Relaxed structures from a DFT study of interstitial H at the double Shockley stacking fault (6,2) on (0001) in SiC (P63mc); 4H polytype

They can include metastable forms, forms that only their symmetry keeps from distorting, and reference structures, such as a clean host or a free molecule. Many lattices were held, and may come from another functional. Learned potentials proposed many of the starting structures, and made any amorphous part.

A periodic cell with the fault and a point defect at one site (144 C, 1 H and 144 Si atoms, charge +1), relaxed in r2SCAN:
289
Lattice="9.2277 -5.3276 0 0 10.6552 0 -1.538 0.8879 30.1994" pbc="T T T"
Si 7.692 -2.666 0.003
Si 3.078 -0.002 0.003
Si 6.154 -0.002 0.003
Si 1.54 2.661 0.003
Si 4.616 2.661 0.003
Si 7.692 2.661 0.003
Si 0.002 5.325 0.003
Si 3.078 5.325 0.003
Si 6.154 5.325 0.003
Si 1.54 7.989 0.003
Si 4.616 7.989 0.003
Si 0.002 10.653 0.003
C 7.693 -2.667 1.893
C 3.078 -0.003 1.893
C 6.154 -0.003 1.893
C 1.54 2.661 1.893
C 4.616 2.661 1.893
C 7.692 2.66 1.893
C 0.003 5.324 1.893
C 3.078 5.324 1.893
C 6.154 5.324 1.893
C 1.54 7.988 1.893
C 4.616 7.988 1.893
C 0.002 10.652 1.893
Si 6.154 -1.779 2.52
Si 1.54 0.885 2.52
Si 4.616 0.885 2.52
Si 7.693 0.884 2.52
Si 0.003 3.549 2.52
Si 3.078 3.549 2.52
Si 6.154 3.548 2.52
Si 1.54 6.212 2.52
Si 4.615 6.212 2.52
Si 7.692 6.212 2.52
Si 0.002 8.877 2.519
Si 3.078 8.877 2.52
C 6.155 -1.779 4.417
C 1.54 0.885 4.418
C 4.616 0.885 4.417
C 7.694 0.884 4.418
C 0.003 3.548 4.419
C 3.078 3.548 4.419
C 6.153 3.548 4.418
C 1.54 6.212 4.418
C 4.615 6.212 4.418
C 7.691 6.212 4.417
C 0.002 8.877 4.417
C 3.078 8.877 4.417
Si 7.692 -2.667 5.035
Si 3.078 -0.002 5.035
Si 6.155 -0.003 5.034
Si 1.54 2.661 5.036
Si 4.615 2.66 5.036
Si 7.691 2.661 5.034
Si 0.004 5.324 5.037
Si 3.076 5.324 5.037
Si 6.153 5.324 5.034
Si 1.54 7.989 5.034
Si 4.616 7.988 5.034
Si 0.001 10.652 5.034
C 7.69 -2.667 6.93
C 3.077 -0.002 6.93
C 6.153 -0.003 6.926
C 1.538 2.66 6.934
C 4.613 2.66 6.932
C 7.69 2.661 6.925
C 0.003 5.324 6.933
C 3.074 5.323 6.933
C 6.151 5.325 6.926
C 1.538 7.989 6.925
C 4.614 7.988 6.926
C 0 10.653 6.929
Si 4.616 -0.892 7.549
Si 7.688 4.436 7.549
Si 1.538 9.763 7.55
Si 7.689 -0.89 7.552
Si -0.001 1.772 7.551
Si 3.076 1.773 7.554
Si 6.153 1.773 7.551
Si 1.538 4.434 7.558
Si 4.615 4.437 7.553
Si 0.001 7.103 7.55
Si 3.076 7.102 7.551
Si 6.151 7.1 7.55
C 4.617 -0.891 9.446
C 6.151 1.773 9.449
C 7.687 4.436 9.447
C 0.001 7.104 9.448
C 3.075 7.102 9.449
C 6.151 7.101 9.448
C 1.539 9.764 9.449
C 7.689 -0.888 9.45
C -0.004 1.77 9.463
C 3.073 1.774 9.469
C 1.537 4.428 9.477
C 4.616 4.439 9.451
Si 1.529 2.646 10.045
Si 7.68 -2.661 10.067
Si 3.081 -0.013 10.059
Si 6.151 0 10.071
Si 4.622 2.666 10.07
Si 7.689 2.662 10.068
Si -0.007 5.334 10.067
Si 3.084 5.331 10.071
Si 6.154 5.328 10.071
Si 1.539 7.988 10.07
Si 4.615 7.989 10.068
Si -0.004 10.641 10.06
C 4.619 -2.663 11.959
C 7.683 -2.66 11.957
C 3.098 -0.017 11.95
C 6.152 0.003 11.961
C 1.547 2.698 12.009
C 4.627 2.667 11.959
C 7.689 2.668 11.959
C 3.087 5.348 11.959
C 6.158 5.332 11.961
C -0.006 5.357 11.955
C 1.541 7.992 11.961
C -0.008 10.643 11.952
Si 7.688 -4.437 12.596
Si 6.143 -1.769 12.595
Si 1.549 0.74 12.584
Si 4.624 0.891 12.597
Si 7.679 0.904 12.595
Si -0.083 3.625 12.587
Si 3.15 3.606 12.594
Si 6.164 3.559 12.595
Si 1.543 6.224 12.596
Si 4.628 6.227 12.595
Si -0.003 8.862 12.595
Si 3.085 8.86 12.595
H 1.428 2.46 13.089
C 3.079 -1.778 14.477
C 6.153 -1.776 14.477
C 1.541 0.881 14.463
C 4.618 0.886 14.476
C 7.691 0.89 14.478
C -0.002 3.556 14.467
C 3.08 3.554 14.472
C 6.154 3.552 14.478
C 1.54 6.218 14.477
C 4.617 6.216 14.478
C 7.689 6.214 14.476
C 0 8.878 14.477
Si 6.152 -3.551 15.113
Si 4.616 -0.89 15.112
Si 7.684 -0.883 15.116
Si -0.011 1.771 15.111
Si 3.089 1.772 15.11
Si 6.155 1.778 15.113
Si 1.541 4.449 15.111
Si 4.622 4.443 15.116
Si 7.69 4.438 15.112
Si 0 7.103 15.113
Si 3.08 7.102 15.113
Si 1.539 9.754 15.117
C 6.154 -3.553 16.992
C 1.54 -0.889 16.992
C 4.616 -0.889 16.992
C 7.692 -0.889 16.993
C 0.004 1.775 16.987
C 3.077 1.774 16.987
C 6.154 1.775 16.993
C 1.54 4.438 16.989
C 4.616 4.439 16.993
C 7.692 4.439 16.992
C 0.002 7.103 16.992
C 3.078 7.102 16.993
Si 4.616 -2.665 17.626
Si 7.691 -2.665 17.624
Si 0.001 -0.002 17.625
Si 3.079 -0.002 17.625
Si 6.153 -0.001 17.626
Si 1.541 2.664 17.623
Si 4.616 2.663 17.625
Si 7.692 2.663 17.626
Si 0.002 5.327 17.625
Si 3.078 5.327 17.625
Si 6.154 5.327 17.626
Si 1.54 7.989 17.626
C 4.615 -2.664 19.506
C 7.692 -2.665 19.505
C 0.001 0 19.505
C 3.077 0 19.505
C 6.154 -0.001 19.506
C 1.54 2.663 19.504
C 4.615 2.662 19.505
C 7.691 2.663 19.506
C 0.002 5.327 19.505
C 3.077 5.326 19.505
C 6.153 5.327 19.506
C 1.539 7.991 19.506
Si 7.691 -4.441 20.137
Si 3.077 -1.777 20.137
Si 6.153 -1.777 20.137
Si 1.539 0.887 20.136
Si 4.615 0.887 20.137
Si 7.691 0.887 20.137
Si 0.002 3.551 20.136
Si 3.077 3.551 20.137
Si 6.153 3.551 20.137
Si 1.539 6.214 20.137
Si 4.615 6.215 20.137
Si 0.001 8.879 20.137
C 7.69 -4.44 22.019
C 3.076 -1.776 22.018
C 6.153 -1.776 22.019
C 1.538 0.888 22.018
C 4.614 0.887 22.019
C 7.69 0.888 22.019
C 0 3.551 22.018
C 3.076 3.551 22.018
C 6.152 3.551 22.019
C 1.538 6.215 22.019
C 4.614 6.215 22.018
C 0 8.879 22.018
Si 6.152 -3.552 22.653
Si 1.538 -0.888 22.653
Si 4.614 -0.889 22.653
Si 7.69 -0.888 22.653
Si 0.001 1.775 22.653
Si 3.076 1.775 22.653
Si 6.152 1.775 22.653
Si 1.538 4.439 22.653
Si 4.614 4.439 22.653
Si 7.69 4.439 22.653
Si 0.001 7.103 22.653
Si 3.076 7.103 22.653
C 6.153 -3.552 24.543
C 1.539 -0.889 24.543
C 4.615 -0.889 24.543
C 7.691 -0.889 24.543
C 0.001 1.775 24.543
C 3.077 1.775 24.543
C 6.153 1.775 24.543
C 1.539 4.439 24.543
C 4.615 4.439 24.543
C 7.691 4.439 24.543
C 0.001 7.103 24.543
C 3.077 7.103 24.543
Si 7.691 -4.441 25.169
Si 3.077 -1.777 25.169
Si 6.153 -1.777 25.17
Si 1.539 0.887 25.169
Si 4.615 0.887 25.169
Si 7.691 0.887 25.17
Si 0.001 3.551 25.17
Si 3.077 3.551 25.169
Si 6.153 3.551 25.169
Si 1.539 6.215 25.169
Si 4.615 6.215 25.169
Si 0.001 8.878 25.169
C 7.691 -4.441 27.055
C 3.077 -1.777 27.055
C 6.153 -1.778 27.056
C 1.539 0.886 27.055
C 4.615 0.886 27.055
C 7.691 0.886 27.056
C 6.153 3.55 27.055
C 0.001 3.55 27.056
C 3.077 3.55 27.055
C 1.54 6.214 27.055
C 4.615 6.214 27.055
C 0.002 8.878 27.055
Si 4.615 -2.666 27.686
Si 7.691 -2.666 27.686
Si 0.001 -0.002 27.686
Si 3.077 -0.002 27.687
Si 6.153 -0.002 27.687
Si 1.539 2.662 27.686
Si 4.615 2.662 27.686
Si 7.691 2.662 27.686
Si 0.002 5.326 27.686
Si 3.077 5.326 27.686
Si 6.153 5.326 27.686
Si 1.54 7.99 27.686
C 7.692 -2.666 29.58
C 3.078 -0.002 29.581
C 6.154 -0.002 29.581
C 1.54 2.661 29.58
C 4.616 2.661 29.581
C 7.692 2.661 29.58
C 0.002 5.325 29.58
C 3.078 5.325 29.58
C 6.154 5.325 29.581
C 1.54 7.989 29.58
C 4.616 7.989 29.581
C 0.002 10.653 29.58

A periodic cell with the fault and a point defect at one site (144 C, 1 H and 144 Si atoms, charge +1), relaxed in r2SCAN:
289
Lattice="9.2277 -5.3276 0 0 10.6552 0 -1.538 0.8879 30.1994" pbc="T T T"
Si 7.69 -2.669 0.002
Si 3.077 -0.005 0.001
Si 6.153 -0.005 0.001
Si 1.539 2.659 0.002
Si 4.615 2.659 0.001
Si 7.69 2.658 0.001
Si 0 5.323 0.001
Si 3.077 5.323 0.001
Si 6.152 5.322 0.001
Si 1.539 7.987 0.001
Si 4.615 7.986 0.002
Si 0.001 10.65 0.001
C 7.69 -2.67 1.892
C 3.077 -0.006 1.892
C 6.153 -0.007 1.891
C 1.539 2.658 1.892
C 4.615 2.658 1.892
C 7.691 2.657 1.891
C 0.001 5.322 1.892
C 3.077 5.321 1.892
C 6.152 5.321 1.892
C 1.539 7.985 1.891
C 4.615 7.985 1.892
C 0.001 10.649 1.892
Si 6.152 -1.782 2.517
Si 1.539 0.881 2.516
Si 4.616 0.881 2.516
Si 7.69 0.882 2.517
Si 0 3.545 2.516
Si 3.077 3.545 2.516
Si 6.154 3.545 2.517
Si 1.539 6.21 2.517
Si 4.615 6.209 2.517
Si 7.69 6.209 2.517
Si 0.001 8.872 2.517
Si 3.077 8.872 2.516
C 6.15 -1.783 4.415
C 1.538 0.879 4.415
C 4.615 0.88 4.414
C 7.689 0.88 4.415
C 0 3.544 4.415
C 3.077 3.544 4.415
C 6.154 3.545 4.414
C 1.538 6.208 4.415
C 4.615 6.208 4.415
C 7.69 6.208 4.414
C 0.001 8.87 4.414
C 3.076 8.87 4.414
Si 7.687 -2.671 5.028
Si 3.077 -0.011 5.027
Si 6.152 -0.007 5.033
Si 1.538 2.655 5.026
Si 4.617 2.657 5.028
Si 7.691 2.655 5.033
Si -0.001 5.321 5.029
Si 3.077 5.321 5.029
Si 6.152 5.32 5.033
Si 1.538 7.983 5.033
Si 4.614 7.983 5.033
Si -0.001 10.645 5.027
C 7.684 -2.67 6.921
C 3.077 -0.014 6.92
C 6.151 -0.008 6.926
C 1.537 2.653 6.929
C 4.619 2.657 6.921
C 7.689 2.654 6.926
C -0.003 5.321 6.923
C 3.077 5.321 6.924
C 6.151 5.32 6.926
C 1.537 7.983 6.926
C 4.613 7.982 6.927
C -0.003 10.642 6.92
Si -0.016 1.758 7.523
Si 3.091 1.758 7.522
Si 1.537 4.442 7.528
Si 1.537 9.757 7.548
Si 4.616 -0.899 7.551
Si 7.687 -0.895 7.55
Si 6.154 1.767 7.554
Si 4.615 4.432 7.55
Si 7.686 4.428 7.551
Si -0.001 7.097 7.553
Si 3.075 7.097 7.553
Si 6.149 7.094 7.554
C 4.616 -0.899 9.449
C 7.687 -0.895 9.45
C -0.022 1.752 9.435
C 3.098 1.751 9.434
C 1.538 4.425 9.44
C 4.617 4.433 9.45
C 7.688 4.429 9.449
C 1.538 9.757 9.447
C 6.15 1.769 9.454
C 0.001 7.092 9.453
C 3.075 7.093 9.453
C 6.154 7.097 9.453
Si 1.539 2.6 9.847
Si 7.68 -2.662 10.081
Si 3.08 -0.025 10.069
Si 6.149 -0.005 10.078
Si 4.624 2.666 10.08
Si 7.689 2.656 10.077
Si -0.014 5.322 10.074
Si 3.089 5.322 10.074
Si 6.155 5.322 10.078
Si 1.538 7.981 10.077
Si 4.614 7.983 10.077
Si -0.004 10.63 10.07
H 1.532 3.535 11.281
C 4.612 -2.661 11.964
C 7.686 -2.664 11.971
C 0 0.009 11.955
C 3.077 0.008 11.955
C 6.151 0.001 11.965
C 1.538 2.719 12.039
C 4.618 2.664 11.97
C 7.693 2.666 11.965
C -0.001 5.322 11.97
C 3.078 5.323 11.97
C 6.153 5.328 11.965
C 1.538 7.991 11.964
Si 6.143 -1.771 12.602
Si 1.538 0.866 12.577
Si 4.619 0.888 12.601
Si 7.686 0.894 12.6
Si 6.162 3.555 12.602
Si 1.539 6.219 12.605
Si 4.619 6.222 12.601
Si 7.686 6.215 12.601
Si 0.002 8.879 12.597
Si 3.075 8.879 12.597
Si -0.065 3.576 12.665
Si 3.141 3.576 12.663
C 7.691 -4.435 14.482
C 3.076 -1.768 14.478
C 6.152 -1.77 14.485
C 1.539 0.912 14.458
C 4.615 0.892 14.482
C 7.69 0.894 14.484
C -0.009 3.563 14.515
C 3.088 3.563 14.514
C 6.154 3.557 14.484
C 1.539 6.221 14.484
C 4.616 6.222 14.484
C 0.002 8.887 14.478
Si 6.153 -3.545 15.118
Si 1.539 -0.879 15.107
Si 4.614 -0.883 15.117
Si 7.678 -0.875 15.133
Si -0.004 1.78 15.121
Si 3.083 1.78 15.121
Si 6.153 1.782 15.118
Si 7.692 4.444 15.117
Si 1.54 4.452 15.13
Si 4.628 4.452 15.133
Si 0 7.111 15.116
Si 3.078 7.111 15.116
C 6.154 -3.547 16.998
C 1.539 -0.879 16.989
C 4.614 -0.884 16.998
C 7.688 -0.881 17.007
C 0.003 1.779 16.999
C 3.076 1.779 16.998
C 6.152 1.78 16.998
C 1.539 4.445 17.004
C 4.619 4.446 17.007
C 7.692 4.444 16.998
C 0.001 7.109 16.997
C 3.077 7.109 16.996
Si 4.615 -2.66 17.63
Si 7.691 -2.66 17.632
Si 0.002 0.004 17.63
Si 3.077 0.004 17.63
Si 6.15 0.005 17.634
Si 1.54 2.668 17.632
Si 4.616 2.668 17.632
Si 7.691 2.669 17.63
Si 0 5.334 17.634
Si 3.078 5.334 17.633
Si 6.156 5.333 17.634
Si 1.539 7.998 17.626
C 4.615 -2.661 19.511
C 7.691 -2.661 19.512
C 0.002 0.002 19.511
C 3.076 0.002 19.511
C 6.151 0.003 19.514
C 1.539 2.666 19.512
C 4.615 2.666 19.512
C 7.691 2.667 19.511
C 0 5.331 19.513
C 3.077 5.331 19.513
C 6.154 5.331 19.514
C 1.539 7.995 19.508
Si 7.692 -4.438 20.142
Si 3.077 -1.774 20.141
Si 6.152 -1.774 20.142
Si 1.539 0.89 20.141
Si 4.614 0.89 20.143
Si 7.69 0.891 20.142
Si 0.001 3.554 20.142
Si 3.077 3.554 20.142
Si 6.153 3.554 20.142
Si 1.539 6.219 20.141
Si 4.615 6.218 20.142
Si 0.001 8.882 20.141
C 7.691 -4.439 22.023
C 3.076 -1.775 22.023
C 6.152 -1.776 22.024
C 1.538 0.889 22.023
C 4.614 0.888 22.024
C 7.69 0.889 22.024
C 0.001 3.553 22.023
C 3.076 3.552 22.023
C 6.152 3.552 22.024
C 1.538 6.217 22.023
C 4.614 6.216 22.024
C 0.001 8.88 22.023
Si 6.152 -3.552 22.657
Si 1.538 -0.887 22.656
Si 4.614 -0.888 22.657
Si 7.69 -0.887 22.657
Si 0 1.776 22.657
Si 3.076 1.776 22.657
Si 6.152 1.776 22.657
Si 1.538 4.44 22.656
Si 4.614 4.44 22.657
Si 7.69 4.44 22.657
Si 0 7.104 22.657
Si 3.076 7.104 22.657
C 4.614 -0.89 24.547
C 7.69 -0.89 24.547
C 0 1.774 24.547
C 3.076 1.774 24.547
C 6.152 1.774 24.547
C 1.539 4.438 24.547
C 4.614 4.438 24.547
C 7.69 4.438 24.547
C 0.001 7.102 24.547
C 3.076 7.102 24.547
C 6.152 7.102 24.547
C 1.538 9.766 24.547
Si 6.152 -1.778 25.171
Si 1.539 0.886 25.171
Si 4.614 0.886 25.171
Si 7.691 0.886 25.171
Si 0.001 3.55 25.171
Si 3.077 3.549 25.171
Si 6.153 3.55 25.171
Si 1.538 6.213 25.172
Si 4.614 6.213 25.171
Si 7.69 6.214 25.171
Si 0.001 8.877 25.171
Si 3.076 8.877 25.171
C 6.152 -1.779 27.058
C 1.538 0.885 27.057
C 4.614 0.885 27.057
C 7.69 0.885 27.058
C 0 3.549 27.057
C 3.076 3.549 27.057
C 6.152 3.548 27.057
C 1.538 6.212 27.058
C 4.614 6.212 27.057
C 7.69 6.212 27.058
C 0 8.876 27.057
C 3.076 8.876 27.057
Si 7.69 -2.667 27.687
Si 3.076 -0.003 27.687
Si 6.152 -0.003 27.687
Si 1.539 2.661 27.687
Si 4.614 2.66 27.687
Si 7.69 2.66 27.687
Si 0.001 5.324 27.687
Si 3.076 5.324 27.687
Si 6.152 5.324 27.687
Si 1.538 7.988 27.687
Si 4.614 7.988 27.687
Si 0 10.652 27.686
C 7.69 -2.669 29.581
C 3.077 -0.005 29.581
C 6.153 -0.005 29.581
C 1.539 2.659 29.581
C 4.614 2.659 29.581
C 7.69 2.659 29.581
C 0.001 5.323 29.581
C 3.076 5.323 29.581
C 6.152 5.323 29.581
C 1.538 7.987 29.581
C 4.614 7.986 29.581
C 0.001 10.65 29.581

A periodic cell with the fault and a point defect at one site (144 C, 1 H and 144 Si atoms, charge +1), relaxed in r2SCAN:
289
Lattice="9.2277 -5.3276 0 0 10.6552 0 -1.538 0.8879 30.1994" pbc="T T T"
Si 4.616 -2.665 0.005
Si 7.692 -2.665 0.005
Si 0.002 -0.001 0.005
Si 3.078 -0.001 0.005
Si 6.154 -0.001 0.005
Si 1.54 2.662 0.005
Si 4.616 2.662 0.005
Si 7.692 2.662 0.005
Si 0.002 5.326 0.005
Si 3.078 5.326 0.005
Si 6.154 5.326 0.005
Si 1.54 7.99 0.005
C 7.692 -2.667 1.893
C 3.078 -0.003 1.893
C 6.154 -0.003 1.893
C 1.54 2.661 1.893
C 4.616 2.661 1.893
C 7.692 2.661 1.893
C 0.002 5.324 1.893
C 3.078 5.324 1.893
C 6.154 5.324 1.893
C 1.54 7.988 1.893
C 4.616 7.988 1.893
C 0.002 10.652 1.893
Si 6.154 -1.779 2.52
Si 1.54 0.884 2.52
Si 4.616 0.884 2.52
Si 7.692 0.884 2.52
Si 0.002 3.548 2.52
Si 3.078 3.548 2.52
Si 6.154 3.548 2.52
Si 1.54 6.212 2.52
Si 4.616 6.212 2.52
Si 7.692 6.212 2.52
Si 0.002 8.876 2.52
Si 3.078 8.876 2.52
C 6.154 -1.781 4.416
C 1.54 0.883 4.416
C 4.616 0.883 4.415
C 7.692 0.883 4.415
C 0.002 3.547 4.416
C 3.078 3.547 4.416
C 6.154 3.547 4.416
C 1.54 6.21 4.416
C 4.616 6.21 4.415
C 7.692 6.211 4.416
C 0.002 8.874 4.416
C 3.078 8.874 4.416
Si 7.691 -2.669 5.034
Si 3.078 -0.005 5.033
Si 6.154 -0.005 5.033
Si 1.54 2.659 5.033
Si 4.616 2.659 5.034
Si 7.692 2.658 5.034
Si 0.002 5.322 5.034
Si 3.078 5.322 5.034
Si 6.153 5.323 5.033
Si 1.54 7.986 5.033
Si 4.616 7.986 5.034
Si 0.002 10.65 5.033
C 7.69 -2.67 6.925
C 3.078 -0.007 6.925
C 6.154 -0.007 6.925
C 1.539 2.657 6.926
C 4.615 2.657 6.925
C 7.691 2.656 6.925
C 0.001 5.321 6.926
C 3.077 5.321 6.926
C 6.152 5.321 6.925
C 1.539 7.983 6.925
C 4.615 7.984 6.925
C 0 10.648 6.925
Si 4.617 -0.896 7.546
Si 0 1.77 7.546
Si 3.078 1.769 7.546
Si 1.539 4.434 7.549
Si 7.688 4.431 7.546
Si 1.539 9.759 7.545
Si 7.691 -0.895 7.551
Si 6.153 1.768 7.55
Si 4.615 4.433 7.551
Si 0.001 7.096 7.551
Si 3.077 7.096 7.551
Si 6.153 7.096 7.55
C 4.62 -0.901 9.445
C -0.001 1.767 9.447
C 3.078 1.766 9.447
C 6.152 1.766 9.449
C 1.538 4.433 9.45
C 7.685 4.427 9.445
C 0 7.094 9.45
C 6.153 7.093 9.449
C 1.538 9.757 9.446
C 7.69 -0.897 9.451
C 4.614 4.431 9.451
C 3.077 7.093 9.45
Si 3.085 -0.015 10.043
Si 1.539 2.658 10.05
Si -0.009 10.64 10.042
Si 7.687 -2.672 10.067
Si 6.153 -0.009 10.07
Si 4.617 2.655 10.067
Si 7.689 2.652 10.067
Si -0.001 5.319 10.07
Si 3.078 5.318 10.07
Si 6.151 5.319 10.069
Si 1.538 7.978 10.066
Si 4.616 7.979 10.067
C 3.092 -0.024 11.95
C -0.019 10.629 11.948
C 7.687 -2.673 11.962
C 6.15 -0.01 11.965
C 1.539 2.641 11.958
C 4.618 2.654 11.962
C 7.689 2.651 11.96
C 0.001 5.314 11.964
C 3.075 5.315 11.964
C 6.154 5.318 11.964
C 1.539 7.978 11.96
C 4.617 7.979 11.96
Si 1.535 0.82 12.42
Si 6.149 -1.784 12.59
Si 4.623 0.886 12.591
Si 7.69 0.877 12.589
Si -0.012 3.543 12.587
Si 3.091 3.544 12.586
Si 6.156 3.544 12.591
Si 1.538 6.202 12.59
Si 4.615 6.205 12.589
Si 7.681 6.214 12.591
Si -0.003 8.853 12.582
Si 3.081 8.854 12.581
H 1.589 1.829 13.848
C 3.079 -1.768 14.469
C 6.153 -1.777 14.479
C 1.538 0.944 14.522
C 4.622 0.884 14.484
C 7.695 0.89 14.478
C -0.001 3.545 14.484
C 3.08 3.543 14.485
C 6.155 3.55 14.479
C 1.54 6.212 14.478
C 4.612 6.216 14.478
C 7.684 6.212 14.483
C 0.004 8.889 14.47
Si 4.622 -0.892 15.115
Si 7.687 -0.883 15.114
Si 6.165 1.778 15.115
Si 1.539 4.441 15.119
Si 4.621 4.445 15.114
Si 7.687 4.438 15.115
Si 0.004 7.102 15.111
Si 3.075 7.101 15.11
Si 6.143 7.106 15.115
Si 1.543 9.74 15.095
Si -0.068 1.797 15.17
Si 3.152 1.796 15.178
C 6.152 -3.548 16.998
C 1.541 -0.865 16.972
C 4.616 -0.886 16.996
C 7.691 -0.884 16.997
C -0.007 1.783 17.022
C 3.088 1.783 17.027
C 6.156 1.779 16.998
C 1.54 4.443 16.998
C 4.617 4.444 16.997
C 7.692 4.442 16.996
C 0.003 7.109 16.992
C 3.077 7.109 16.992
Si 4.615 -2.662 17.631
Si 7.68 -2.653 17.644
Si -0.004 0.002 17.634
Si 3.085 0.001 17.636
Si 6.154 0.004 17.631
Si 1.539 2.674 17.642
Si 4.629 2.675 17.646
Si 7.694 2.666 17.631
Si 0.001 5.333 17.63
Si 3.079 5.333 17.63
Si 6.154 5.332 17.631
Si 1.54 7.998 17.62
C 4.615 -2.661 19.511
C 7.688 -2.658 19.518
C 0.003 0.002 19.511
C 3.077 0.002 19.512
C 6.153 0.003 19.511
C 1.54 2.668 19.516
C 4.619 2.669 19.519
C 7.693 2.667 19.511
C 0.002 5.332 19.51
C 3.078 5.332 19.51
C 6.155 5.331 19.511
C 1.54 8 19.502
Si 7.691 -4.436 20.145
Si 3.078 -1.773 20.143
Si 6.15 -1.771 20.147
Si 1.539 0.891 20.145
Si 4.616 0.891 20.145
Si 7.691 0.891 20.143
Si 0 3.557 20.146
Si 3.078 3.557 20.146
Si 6.157 3.556 20.147
Si 1.54 6.221 20.139
Si 4.616 6.219 20.143
Si 0.002 8.882 20.143
C 7.691 -4.437 22.024
C 3.076 -1.774 22.023
C 6.151 -1.773 22.026
C 1.539 0.89 22.024
C 4.614 0.891 22.025
C 7.691 0.891 22.023
C 0.001 3.555 22.025
C 3.077 3.555 22.025
C 6.154 3.555 22.026
C 1.539 6.22 22.02
C 4.615 6.218 22.023
C 0.001 8.882 22.023
Si 6.153 -3.549 22.66
Si 1.539 -0.886 22.659
Si 4.614 -0.885 22.66
Si 7.69 -0.885 22.66
Si 0.001 1.779 22.66
Si 3.076 1.779 22.66
Si 6.153 1.778 22.66
Si 1.539 4.444 22.659
Si 4.615 4.443 22.66
Si 7.692 4.442 22.66
Si 0.001 7.106 22.658
Si 3.077 7.106 22.658
C 6.153 -3.55 24.548
C 1.539 -0.887 24.547
C 4.614 -0.886 24.548
C 7.69 -0.886 24.548
C 0.001 1.778 24.548
C 3.076 1.777 24.547
C 6.153 1.777 24.548
C 1.539 4.442 24.547
C 4.615 4.441 24.548
C 7.691 4.441 24.548
C 0.001 7.105 24.547
C 3.077 7.105 24.547
Si 7.691 -4.438 25.175
Si 3.077 -1.775 25.174
Si 6.153 -1.775 25.175
Si 1.539 0.889 25.175
Si 4.615 0.889 25.175
Si 7.691 0.889 25.174
Si 0.001 3.553 25.174
Si 3.077 3.553 25.174
Si 6.153 3.553 25.175
Si 1.539 6.217 25.174
Si 4.615 6.217 25.174
Si 0.001 8.88 25.174
C 7.691 -4.439 27.058
C 3.077 -1.776 27.058
C 6.153 -1.776 27.058
C 1.539 0.888 27.058
C 4.615 0.888 27.058
C 7.691 0.888 27.058
C 0.001 3.552 27.058
C 3.077 3.552 27.058
C 6.153 3.552 27.058
C 1.539 6.216 27.058
C 4.615 6.216 27.058
C 0.001 8.88 27.058
Si 4.615 -2.664 27.69
Si 7.691 -2.664 27.69
Si 0.001 0 27.69
Si 3.077 0 27.69
Si 6.153 0 27.69
Si 1.539 2.664 27.69
Si 4.615 2.664 27.69
Si 7.691 2.664 27.69
Si 0.001 5.328 27.69
Si 3.077 5.328 27.69
Si 6.153 5.328 27.69
Si 1.539 7.992 27.69
C 4.616 -2.665 29.582
C 7.692 -2.665 29.582
C 0.002 -0.001 29.582
C 3.078 -0.001 29.582
C 6.154 -0.001 29.582
C 1.54 2.663 29.582
C 4.616 2.663 29.582
C 7.692 2.663 29.582
C 0.002 5.326 29.582
C 3.078 5.327 29.582
C 6.154 5.326 29.582
C 1.54 7.99 29.582
